Relaxed structures from a DFT study of F on O's site next to interstitial H in HfZrO4 (Pc); polar orthorhombic phase, Hf and Zr in alternate (001) planes, on the O site with 1 Hf and 2 Zr at a mean 2.11 Å

They can include metastable forms, forms that only their symmetry keeps from distorting, and reference structures, such as a clean host or a free molecule. Many lattices were held, and may come from another functional. Learned potentials proposed many of the starting structures, and made any amorphous part.

A supercell with the defect (1 F, 1 H, 24 Hf, 95 O and 24 Zr atoms, charge -1, net moment 1 μB), relaxed in HSE06:
145
Lattice="-5.2731 -10.1022 5.0861 -5.25 5.0511 -10.1482 5.2808 -5.0511 -10.1641" pbc="T T T"
Zr -0.128 -1.149 -17.777
O -1.419 -4.887 -16.485
O -1.402 0.161 -16.502
O -0.71 -2.213 -15.969
Hf -2.465 -6.256 -15.225
Hf 0.191 -3.877 -15.227
Hf -2.432 -1.184 -15.222
F -4.461 -7.572 -14.021
O -3.749 -5.16 -13.954
O -1.156 -4.887 -13.97
O -3.808 -0.18 -13.962
O -1.19 0.188 -13.978
O -1.914 -7.243 -13.449
O -4.538 -2.858 -13.404
O 0.706 -2.881 -13.417
O -1.903 -2.179 -13.436
Zr -0.142 -6.244 -12.698
Zr -2.753 -3.865 -12.675
Zr 2.479 -3.844 -12.706
Zr -0.135 -1.166 -12.691
Zr -2.768 1.19 -12.671
Zr -2.883 -8.804 -12.525
Zr -5.386 -6.349 -12.513
H -4.841 -8.404 -12.136
O 3.864 -4.9 -11.467
O -3.985 -10.413 -11.362
O -1.393 -9.887 -11.426
O 1.242 -5.238 -11.422
O -1.372 -4.86 -11.409
O -4.029 -0.168 -11.404
O -1.392 0.182 -11.414
O -3.98 -5.224 -11.336
O -0.713 -7.238 -10.875
O 1.918 -2.86 -10.872
O -3.343 -2.834 -10.86
O -5.97 -2.191 -10.866
O -0.711 -2.196 -10.868
O -3.339 2.202 -10.845
O -5.96 -7.16 -10.645
O -3.217 -8.026 -10.53
Hf -2.438 -11.276 -10.167
Hf -5.055 -8.938 -10.165
Hf 0.181 -8.931 -10.166
Hf 2.814 -6.241 -10.168
Hf 0.198 -3.877 -10.161
Hf -2.419 -6.202 -10.098
Hf -5.065 -3.869 -10.132
Hf -2.432 -1.17 -10.138
Hf -5.066 1.191 -10.141
O -3.843 -10.315 -8.867
O -1.193 -9.923 -8.897
O 1.444 -5.242 -8.899
O -6.46 -4.856 -8.874
O -1.183 -4.871 -8.882
O 4.09 -4.85 -8.948
O -3.818 -0.163 -8.88
O -6.449 0.196 -8.877
O -1.176 0.182 -8.894
O -3.827 -5.232 -8.846
O -1.929 -12.285 -8.38
O 0.703 -7.923 -8.362
O 3.341 -7.217 -8.366
O 0.719 -2.876 -8.352
O -7.178 -2.173 -8.373
O -4.552 2.222 -8.354
O -7.242 -7.192 -8.274
O -1.923 -7.191 -8.258
O -4.552 -2.863 -8.336
O -1.919 -2.176 -8.34
O -4.605 -7.965 -8.244
Zr -0.156 -11.291 -7.624
Zr -2.801 -8.918 -7.625
Zr 2.477 -8.907 -7.607
Zr -0.145 -6.254 -7.584
Zr -5.429 -6.246 -7.591
Zr -8.031 -3.863 -7.644
Zr -2.788 -3.863 -7.585
Zr 2.479 -3.883 -7.63
Zr -5.428 -1.181 -7.599
Zr -0.14 -1.185 -7.617
Zr -2.785 1.195 -7.599
O -9.303 -5.281 -6.362
O -1.407 0.174 -6.353
O -4.03 -10.291 -6.317
O 1.204 -10.293 -6.327
O -1.411 -9.927 -6.335
O -4.047 -5.234 -6.315
O 1.227 -5.227 -6.333
O -6.685 -4.869 -6.332
O -1.403 -4.865 -6.323
O -4.054 -0.184 -6.333
O -0.775 -12.359 -5.908
O -8.618 -2.861 -5.932
O -3.339 -7.914 -5.772
O 1.906 -7.896 -5.816
O -5.995 -7.239 -5.752
O -0.698 -7.247 -5.758
O -3.35 -2.85 -5.792
O 1.934 -2.85 -5.806
O -5.992 -2.207 -5.8
O -0.708 -2.194 -5.793
O -3.333 2.151 -5.767
Hf 0.151 -14.055 -5.244
Hf -2.415 -11.281 -5.057
Hf -5.067 -8.917 -5.064
Hf -2.438 -6.237 -5.066
Hf -5.097 -3.882 -5.061
Hf 0.19 -3.881 -5.078
Hf -2.454 -1.168 -5.082
Hf 0.186 -8.95 -5.03
Hf -7.713 -6.194 -5.032
O -3.812 -10.299 -3.804
O -1.176 -9.959 -3.799
O -3.808 -5.233 -3.804
O -9.14 -5.073 -3.8
O -6.428 -4.909 -3.833
O -1.186 -4.873 -3.81
O -3.821 -0.184 -3.811
O -1.2 0.178 -3.838
O -1.873 -12.34 -3.262
O -4.561 -7.93 -3.261
O -1.924 -7.234 -3.263
O -4.56 -2.879 -3.267
O 0.698 -2.887 -3.282
O -1.935 -2.186 -3.291
O -7.224 -7.211 -3.245
Zr -0.171 -1.211 -2.583
Zr -2.762 -8.935 -2.535
Zr -5.427 -6.224 -2.544
Zr -0.146 -6.236 -2.529
Zr -2.785 -3.876 -2.538
O -4.042 -10.278 -1.263
O -4.049 -5.234 -1.256
O -1.414 -4.865 -1.256
O -1.394 -9.917 -1.238
O -3.348 -7.908 -0.72
O -5.997 -7.244 -0.737
O -3.365 -2.857 -0.725
O -0.733 -2.202 -0.739
Hf -2.476 -11.264 0.036
Hf -5.093 -8.914 -0.012
Hf -2.454 -6.223 0
O -3.864 -10.281 1.255
O -3.832 -5.223 1.267
O -4.577 -7.919 1.764
